Relaxed structures from a DFT study of Ruddlesden-Popper Ca2ZrO4; (001) film at 0% biaxial strain

They can include metastable forms, forms that only their symmetry keeps from distorting, and reference structures, such as a clean host or a free molecule. Many lattices were held, and may come from another functional. Learned potentials proposed many of the starting structures, and made any amorphous part.

A crystal, started in the Ruddlesden–Popper n = 1 structure (Ca2ZrO4), relaxed in PBEsol while clamped as a (001) film:
{"group": "Pbca", "cell": {"a": 5.716, "b": 5.716, "c": 11.757}, "sites": [["Ca", "8c", 0.0161, 0.5518, 0.8452], ["O", "8c", 0.0979, 0.5448, 0.3309], ["O", "8c", 0.1946, 0.6944, 0.034], ["Zr", "4a", 0, 0, 0]]}

A crystal, started in the Ruddlesden–Popper n = 1 structure (Ca2ZrO4), relaxed in r2SCAN+rVV10 while clamped as a (001) film:
{"group": "Pbca", "cell": {"a": 5.728, "b": 5.728, "c": 11.786}, "sites": [["Ca", "8c", 0.0142, 0.5523, 0.845], ["O", "8c", 0.0986, 0.5441, 0.331], ["O", "8c", 0.1958, 0.6959, 0.0346], ["Zr", "4a", 0, 0, 0]]}

A crystal, started in the Ruddlesden–Popper n = 1 structure (Ca2ZrO4), relaxed in LDA while clamped as a (001) film:
{"group": "Pbca", "cell": {"a": 5.665, "b": 5.665, "c": 11.616}, "sites": [["Ca", "8c", 0.0147, 0.5535, 0.8449], ["O", "8c", 0.1012, 0.5463, 0.3304], ["O", "8c", 0.1942, 0.694, 0.0352], ["Zr", "4a", 0, 0, 0]]}
